Relaxed structures: amorphous Nb48La45Si7 oxide

A learned potential made each cell by melting and quenching, and DFT then relaxed it at 0 K.

A cell of the glass, with its volume free (La14Nb16O65Si2), relaxed in r2SCAN+rVV10:
97
Lattice="11.3828 0 0 0 11.3828 0 0 0 11.3828" pbc="T T T"
Nb 5.038 10.165 0.164
O 6.955 9.82 0.339
La 11.368 1.215 0.514
Nb 9.528 4.83 0.468
O 9.15 0.119 0.628
O 2.277 7.54 0.648
O 5.199 0.513 0.712
O 9.917 3.097 0.683
Nb 3.948 6.675 0.894
O 7.022 2.532 1.119
La 4.232 2.823 1.077
O 10.084 6.329 1.459
Nb 1.902 9.746 1.525
O 3.857 9.776 1.637
O 2.923 5.049 1.731
O 7.389 7.423 1.678
O 1.7 0.138 1.804
O 0.001 9.015 1.938
O 8.226 4.705 2.128
La 7.422 0.294 2.526
Si 7.177 3.447 2.471
O 0.872 3.732 2.6
O 4.563 7.058 2.562
O 5.657 3.972 2.746
Nb 8.388 6.619 2.9
Si 1.884 4.966 2.969
O 10.972 1.24 3.083
O 3.063 2.319 3.218
O 0.918 6.258 3.281
O 2.052 8.877 3.292
O 5.414 1.023 3.38
Nb 0.238 8 3.585
O 7.825 2.552 3.657
O 9.678 7.778 3.677
Nb 1.023 2.169 3.758
O 6.442 9.768 4.138
O 7.356 6.126 4.329
La 4.093 9.598 4.296
O 2.701 4.803 4.373
La 5.009 5.625 4.437
O 8.54 11.134 4.492
Nb 4.451 2.056 4.573
O 1.568 0.37 4.666
O 0.335 2.938 5.231
O 0.223 8.824 5.184
La 10.665 11.018 5.187
O 5.581 3.269 5.425
O 4.445 7.69 5.406
O 4.377 0.415 5.645
Nb 7.3 10.115 5.761
O 2.913 2.346 5.92
La 7.868 2.588 6.143
Nb 2.447 0.435 6.371
O 6.975 0.404 6.502
O 2.953 10.034 6.535
La 1.817 4.408 6.577
O 9.024 9.389 6.552
O 9.767 1.26 6.86
O 4.221 5.66 6.922
O 5.95 9.25 6.858
O 0.669 11.28 7.225
O 11.241 5.567 7.255
Nb 4.703 7.559 7.334
O 8.927 3.959 7.987
O 0.722 2.672 8.102
O 3.019 0.857 8.215
O 6.466 2.656 8.241
La 5.404 0.475 8.278
Nb 10.926 1.239 8.349
O 3.271 7.951 8.351
Nb 9.447 8.869 8.355
Nb 9.965 5.372 8.49
O 8.916 6.931 8.462
O 5.926 6.772 8.561
O 2.733 4.031 8.756
O 11.247 8.383 8.805
La 4.996 4.523 8.857
La 1.923 9.833 8.865
O 7.683 9.208 9.037
O 9.851 10.688 9.096
Nb 2.4 2.308 9.529
O 7.237 0.334 9.823
O 1.004 0.744 9.755
O 9.93 1.833 9.798
O 4.257 10.371 9.885
O 4.277 2.31 10.004
La 7.809 2.548 10.196
O 10.724 5.354 10.304
La 7.091 7.379 10.58
Nb 8.481 10.491 10.598
O 8.059 5.013 10.701
O 9.311 8.685 10.764
O 1.209 9.755 11.125
O 4.792 5.261 11.204
La -0.001 7.667 11.206
O 1.973 2.617 11.308
O 4.975 8.038 11.306

A cell of the glass, with its volume free (La15Nb15O66Si3), relaxed in r2SCAN+rVV10:
99
Lattice="11.2259 0 0 0 11.2259 0 0 0 11.2259" pbc="T T T"
O 2.431 2.385 0.131
O 0.52 5.757 0.156
O 3.2 5.233 0.448
Nb 10.52 7.167 0.494
O 8.185 2.41 0.848
O 6.878 6.548 1.077
La 5.32 4.743 1.408
O 0.857 7.937 1.432
O 5.035 10.332 1.379
Nb 2.152 6.428 1.49
O 9.432 8.792 1.479
Nb 9.76 10.686 1.643
Si 2.336 2.342 1.74
O 9.576 6.071 1.678
O 7.457 10.976 1.806
La 2.651 9.787 2.064
O 0.267 10.607 2.198
O 5.891 2.537 2.252
O 0.799 2.588 2.261
O 2.745 0.902 2.412
Nb 7.559 1.717 2.596
O 3.254 3.431 2.579
La 10.187 4.025 2.562
O 3.344 7.306 2.59
O 9.521 1.007 2.809
O 1.345 5.317 2.795
O 5.987 8.326 3.13
La 8.28 7.387 3.194
Nb 6.119 10.156 3.207
O 6.233 5.486 3.505
O 8.166 3.015 3.796
O 10.931 7.518 3.991
O 6.67 0.769 4.098
La 0.471 0.96 4.077
La 4.48 1.932 4.138
O 4.488 10.534 4.072
O 8.862 5.377 4.271
O 1.726 9.971 4.331
Nb 1.991 4.21 4.362
O 7.704 9.677 4.357
O 0.021 3.97 4.622
O 3.628 4.989 4.668
La 4.715 7.036 4.755
O 2.298 2.441 4.891
Nb 7.18 4.634 4.958
Nb 0.551 8.59 5.127
O 5.993 3.181 5.454
O 10.528 9.928 5.566
O 9.922 1.398 5.742
O 2.595 8.012 5.659
O 8.665 7.599 5.752
O 6.393 5.907 6.112
O 1.624 5.225 6.218
La 10.269 5.444 6.235
La 7.655 1.649 6.296
O 5.786 8.894 6.263
Nb 7.745 9.06 6.28
O 1.162 0.382 6.421
La 3.191 10.436 6.398
O 8.197 4.036 6.601
O 0.358 7.562 6.77
O 4.81 0.865 6.876
Nb 10.637 0.148 6.996
Nb 2.225 6.735 7.155
O 8.601 10.662 7.178
O 4.085 6.394 7.396
La 6.062 4.579 8.103
O 7.603 8.441 8.102
O 10.887 4.327 8.218
O 2.762 8.819 8.246
O 10.358 1.639 8.38
O 6.559 2.178 8.43
La 5.307 8.183 8.533
O 4.022 3.265 8.632
O 11.129 10.371 8.579
O 2.817 0.721 8.701
Nb 4.497 1.461 8.677
O 1.731 6.524 8.954
Si 10.225 3.135 9.059
O 5.015 10.38 9.382
O 8.66 3.328 9.466
La 9.101 9.548 9.497
O 6.365 6.409 9.682
La 1.868 4.321 9.903
Nb 1.824 8.536 9.904
O 11.142 8.216 10.117
La 0.874 0.803 10.165
O 7.593 0.237 10.297
Nb 7.271 2.325 10.352
O 11.165 3.005 10.388
O 5.358 1.325 10.611
O 6.219 3.802 10.62
O 8.823 7.234 10.55
O 6.733 8.789 10.752
Si 7.208 7.162 10.871
O 1.931 10.116 10.92
O 3.002 7.74 11.04
Nb 5.965 10.675 10.953
O 10.061 11.167 11.148

A cell of the glass, with its volume free (La16Nb16O68Si2), relaxed in r2SCAN+rVV10:
102
Lattice="11.5291 0 0 0 11.5291 0 0 0 11.5291" pbc="T T T"
La 4.214 0.597 0.038
Si 4.072 8.769 0.028
O 3.403 7.279 0.147
Nb 8.13 1.062 0.176
La 10.448 8.676 0.532
O 6.511 0.346 0.768
O 9.53 6.263 0.887
O 5.885 4.734 1.007
Nb 3.878 4.611 1.108
O 1.977 5.306 1.235
Nb 7.589 5.64 1.429
O 3.706 2.872 1.49
La 6.775 9.528 1.527
O 9.304 0.948 1.592
O 4.202 9.245 1.628
O 11.246 10.611 1.774
La 11.259 4.944 2.131
La 1.43 0.697 2.334
O 7.043 7.167 2.285
La 2.239 7.702 2.362
O 8.581 4.435 2.464
O 11.341 7.415 2.485
O 9.138 9.175 2.572
O 4.15 5.776 2.741
O 3.801 0.272 2.751
O 0.623 2.96 2.992
Nb 9.904 11.174 3.06
O 1.94 9.927 3.387
O 5.838 9.861 3.708
Nb 3.893 10.095 3.734
O 8.188 11.449 3.82
O 11.029 0.851 3.877
O 1.767 5.86 3.917
Nb 10.279 8.183 3.904
O 3.704 8.039 4.269
La 8.284 3.225 4.522
O 10.917 4.798 4.521
Nb 3.574 5.722 4.547
O 10.518 9.949 4.596
O 8.98 7.245 4.738
O 6.751 5.054 4.767
La 6.563 7.857 4.769
La 4.288 1.683 4.911
Nb 0.391 2.773 4.904
O 6.606 1.643 4.967
O 1.729 1.45 5.066
O 3.751 3.99 5.074
O 0.142 7.696 5.186
O 3.616 10.946 5.317
Nb 7.469 11.39 5.703
O 10.345 2.507 5.825
Nb 0.467 5.835 5.761
La 1.005 10.615 5.847
O 4.897 6.364 5.917
O 7.799 9.541 5.941
O 1.214 3.966 6.187
O 2.435 6.283 6.318
O 5.184 8.922 6.473
O 8.801 0.558 6.642
Nb 6.694 5.24 6.648
O 8.069 3.984 6.737
Nb 3.71 7.871 6.863
O 7.347 6.899 7.136
O 2.352 9.132 7.054
O 6.072 11.5 7.081
O 10.921 6.05 7.173
La 9.597 8.158 7.244
O 4.124 2.071 7.252
O 11.302 9.564 7.445
La 3.085 4.282 7.833
O 5.461 4.646 7.968
La 9.318 2.389 8.132
Nb 5.392 1.314 8.422
O 1.406 0.169 8.554
O 6.977 2.26 8.602
O 4.191 7.693 8.591
La 6.079 9.346 8.61
O 8.417 9.609 8.807
O 1.874 6.161 9.046
O 1.866 3.032 9.242
La 1.302 9.377 9.213
O 8.978 4.441 9.324
O 5.145 11.298 9.516
O 9.919 7.335 9.682
Nb 1.076 1.503 9.812
O 8.689 0.5 9.892
O 10.858 1.975 9.868
O 4.755 2.278 10.024
Si 9.146 10.447 9.965
La 6.338 4.109 10.101
O 10.73 10.175 10.168
Nb 9.659 5.722 10.445
O 3.598 4.85 10.773
Nb 1.786 6.103 10.83
O 3.124 9.871 10.84
O 11.492 5.201 10.997
O 7.657 5.884 11.008
O 5.617 8.833 11.043
O 0.971 7.78 11.23
O 1.805 1.004 11.514
O 7.842 2.813 11.482
O 8.503 10.071 11.451

A cell of the glass, with its volume free (La14Nb16O65Si2), relaxed in r2SCAN+rVV10:
97
Lattice="11.2811 0 0 0 11.2811 0 0 0 11.2811" pbc="T T T"
O 5.581 2.244 0.003
La 6.378 7.388 0.262
Nb 3.542 9.737 0.294
La 11.115 11.135 0.313
La 6.593 0.123 0.424
O 2.524 7.86 0.472
O 2.074 4.046 0.612
O 10.069 3.237 0.682
Nb 5.617 4.042 0.666
O 7.339 4.706 0.712
O 4.587 5.631 0.86
O 8.888 0.416 1.093
Nb 10.197 7.62 1.112
Nb 0.563 3.04 1.176
O 10.336 5.777 1.213
O 4.164 11.277 1.29
O 1.418 1.398 1.62
O 6.445 9.357 1.58
Si 2.074 8.012 2.046
O 0.481 8.397 2.091
O 4.819 3.303 2.294
O 9.06 8.425 2.297
O 2.924 9.386 2.267
O 6.829 1.315 2.641
O 6.749 6.917 2.637
O 0.336 3.663 2.932
La 9.059 4.614 2.858
O 10.769 11.122 2.926
Nb 9.052 0.636 2.95
O 2.435 6.793 2.961
La 2.879 4.66 3.154
Nb 7.028 8.588 3.326
O 9.063 2.39 3.54
La 2.528 0.045 3.587
Nb 5.777 2.317 3.765
O 10.462 6.496 3.912
O 8.174 10.584 3.931
O 6.924 4.19 4.018
O 4.6 0.978 4.339
O 2.177 2.36 4.268
La 10.422 8.954 4.311
O 5.649 9.29 4.292
O 4.404 3.831 4.81
O 8.194 8.207 4.914
Nb 0.574 2.971 5.022
O 1.289 5.025 4.998
O 1.477 9.387 5.027
Si 11.112 5.728 5.17
O 10.189 4.333 5.284
O 10.701 1.636 5.368
Nb 5.914 4.823 5.547
O 5.709 6.573 5.535
O 6.517 2.161 5.565
La 6.435 10.859 5.822
O 2.437 0.263 6.024
O 10.741 10.225 6.279
La 8.688 2.798 6.424
O 10.947 6.661 6.479
La 3.622 2.215 6.614
Nb 1.452 10.146 6.747
O 8.386 0.505 6.789
O 1.27 2.964 6.787
O 7.438 4.92 6.82
La 7.708 7.386 6.973
O 5.06 4.129 7.287
O 5.996 9.055 7.528
O 4.889 0.203 7.558
O 3.024 9.45 7.749
Nb 9.912 11.188 7.728
O 8.819 9.396 7.83
O 0.642 0.309 8.005
O 10.059 1.89 8.147
O 2.108 6.404 8.235
O 0.536 8.815 8.23
Nb 0.377 7.009 8.341
Nb 4.654 9.857 8.514
Nb 0.647 2.419 8.645
Nb 6.283 4.586 8.706
O 9.496 7.093 8.721
O 2.628 2.3 8.818
O 0.012 4.133 8.938
O 7.737 3.565 9.107
O 6.715 6.324 9.149
O 9.712 10.817 9.625
Nb 9.067 8.855 9.674
O 4.908 4.325 10.026
O 0.352 6.505 10.205
O 7.395 9.351 10.235
O 4.655 10.979 10.171
La 9.481 5.006 10.286
O 4.499 8.542 10.256
La 2.721 5.923 10.395
O 0.654 1.903 10.529
La 3.246 1.628 10.924
O 2.105 10.574 10.873
O 10.56 8.943 11.005
O 8.722 7.268 11.103

A cell of the glass, with its volume free (La15Nb15O66Si3), relaxed in r2SCAN+rVV10:
99
Lattice="11.223 0 0 0 11.223 0 0 0 11.223" pbc="T T T"
O 6.366 4.052 0.031
Nb 9.756 8.981 0.026
O 2.89 11.061 0.003
O 9.751 2.148 0.067
La 7.867 0.59 0.204
La 7.276 6.392 0.245
O 5.566 1.226 0.317
O 9.489 6.993 0.525
O 3.49 6.41 0.983
La 2.196 4.514 1.12
Nb 4.527 10.703 1.125
O 0.009 5.483 1.349
O 4.531 3.401 1.523
O 4.197 9.044 1.661
O 10.49 9.155 1.805
O 11.085 0.59 1.932
O 7.499 2.34 1.976
La 9.87 3.183 2.13
Nb 6.329 4.031 2.062
O 8.238 4.892 2.091
O 5.833 5.828 2.135
O 6.299 10.646 2.197
O 7.789 7.901 2.334
O 3.484 0.587 2.353
O 1.122 2.942 2.474
Si 10.423 10.58 2.699
O 8.796 10.85 2.788
O 1.942 8.076 2.968
La 9.826 6.716 3.13
La 4.163 7.118 3.111
Nb 7.327 9.328 3.402
O 2.624 4.865 3.78
Si 3.314 0.708 3.956
La 7.07 1.358 4.011
O 6.124 3.791 4.037
O 10.914 4.474 3.999
O 5.768 8.555 4.12
O 11.195 10.205 4.089
Nb 1.425 3.56 4.206
O 9.365 2.334 4.359
O 8.904 8.623 4.51
O 4.785 0.884 4.578
O 2.289 1.814 4.588
Nb 1.699 8.789 4.589
O 2.769 10.513 4.589
O 0.122 7.718 4.966
O 7.202 10.548 5.092
O 9.154 5.427 5.427
O 3.242 7.974 5.402
Nb 9.766 3.689 5.607
Si 6.297 4.047 5.667
Nb 10.164 9.302 5.801
La 4.998 10.055 5.887
O 7.541 3.039 6.012
O 0.434 3.184 6.004
O 6.495 5.574 6.182
O 4.88 3.605 6.366
O 0.88 9.566 6.467
O 9.952 11.067 6.456
La 1.117 0.727 6.87
O 5.843 0.936 7.018
La 4.399 6.353 7.016
O 2.213 6.006 7.243
O 9.793 8.208 7.244
La 8.104 0.928 7.388
O 2.697 2.426 7.453
O 3.474 11.035 7.476
O 9.48 3.657 7.568
Nb 4.54 2.095 7.693
La 8.704 6.087 7.675
O 5.364 8.569 7.827
La 0.953 7.796 8.079
La 1.631 4.241 8.553
O 10.928 5.867 8.606
O 11.122 2.053 8.831
O 7.411 10.401 8.76
O 5.371 3.276 8.944
O 1.467 10.968 9.102
O 7.489 7.365 9.166
O 4.013 5.719 9.271
Nb 6.433 8.945 9.337
Nb 3.309 10.61 9.342
O 4.164 1.227 9.44
O 8.152 2.01 9.41
O 2.952 8.601 9.428
Nb 9.706 3.102 9.581
O 9.09 4.95 10.11
O 10.944 8.029 10.115
O 1.612 6.217 10.385
O 5.111 10.122 10.382
O 0.188 3.985 10.525
Nb 3.586 7.041 10.458
O 2.957 3.177 10.593
Nb 10.832 5.964 10.709
O 5.368 7.645 10.654
O 10.112 10.712 10.714
Nb 4.831 2.789 10.79
La 0.763 1.005 11.044
O 7.887 9.194 11.088

A cell of the glass, with its volume free (La15Nb17O69Si2), relaxed in r2SCAN+rVV10:
103
Lattice="11.4041 0 0 0 11.4041 0 0 0 11.4041" pbc="T T T"
O 1.133 10.9 0.437
O 3.68 9.249 0.478
La 8.298 10.9 0.578
O 6.306 2.605 0.728
O 2.663 3.169 0.67
La 6.931 5.627 0.794
Nb 3.431 4.904 1.08
O 10.504 9.672 1.103
La 10.708 7.253 1.197
O 9.556 5.235 1.294
O 4.363 6.652 1.273
Si 0.353 10.471 1.784
O 7.457 9.321 1.962
O 3.108 0.523 2.072
O 5.08 4.373 2.195
O 8.701 0.792 2.441
O 7.743 3.741 2.542
O 2.209 4.914 2.587
La 3.805 8.421 2.61
La 1.548 2.351 2.672
O 11.329 0.31 2.755
O 5.832 0.928 2.782
O 1.2 9.5 2.824
Nb 5.997 2.895 2.916
O 7.386 6.718 2.853
Nb 9.442 4.414 2.954
O 10.558 3.009 3.237
O 11.149 5.848 3.375
O 9.788 8.021 3.412
Nb 7.485 8.433 3.556
Nb 4.213 0.576 3.682
O 3.931 2.498 3.698
Nb 9.489 0.316 4.002
O 2.285 7.226 4.103
O 5.761 8.794 4.117
O 3.48 10.207 4.149
Nb 1.586 5.566 4.352
O 8.406 10.281 4.514
O 2.061 0.849 4.645
Nb 1.338 10.492 4.625
O 6.415 3.076 4.675
O 1.341 3.515 4.743
O 9.13 5.068 4.791
Nb 10.062 6.907 4.872
O 10.947 10.805 5.146
O 9.082 1.626 5.259
O 4.96 0.656 5.484
O 8.252 7.576 5.463
O 3.07 5.152 5.625
O 0.262 5.772 5.822
La 10.719 3.385 5.999
La 3.237 2.718 6.092
O 1.848 9.663 6.128
O 10.727 8.091 6.154
O 5.006 7.235 6.254
La 4.336 9.704 6.303
La 6.967 1.933 6.683
La 9.119 9.658 6.897
O 5.269 4.17 7.016
La 7.202 6.113 6.986
Nb 3.877 6.063 7.104
O 6.594 9.85 7.141
O 3.042 0.502 7.323
O 1.163 2.528 7.472
O 9.542 5.315 7.512
O 10.959 0.393 7.862
O 9.12 2.792 7.856
O 8.31 0.247 8.003
O 2.656 7.155 7.98
La 0.242 7.093 8.117
Nb 1.473 0.727 8.199
O 3.137 4.358 8.354
O 5.799 0.844 8.454
O 8.094 7.584 8.464
O 5.216 6.095 8.59
O 10.609 9.085 8.76
Nb 6.261 10.497 8.863
O 6.638 3.239 8.99
O 4.638 9.633 8.997
Nb 9.619 1.162 9.062
Nb 4.943 4.115 9.096
Nb 9.576 4.365 9.173
O 1.617 10.329 9.265
O 11.176 5.321 9.614
O 1.846 1.404 9.867
O 10.574 2.755 9.868
O 7.692 9.641 9.913
O 4.405 2.458 9.985
La 1.517 3.686 9.983
Si 7.851 7.973 10.032
O 8.215 4.977 10.159
Nb 0.141 9.774 10.265
O 8.156 1.468 10.375
La 4.046 7.537 10.395
O 10.161 11.246 10.383
Nb 6.261 1.876 10.478
O 6.453 7.433 10.669
O 0.692 8.08 10.769
O 5.913 0.037 10.912
O 4.929 4.899 10.856
O 2.393 5.685 11.127
O 9.026 7.662 11.09
La 3.378 11.395 11.193
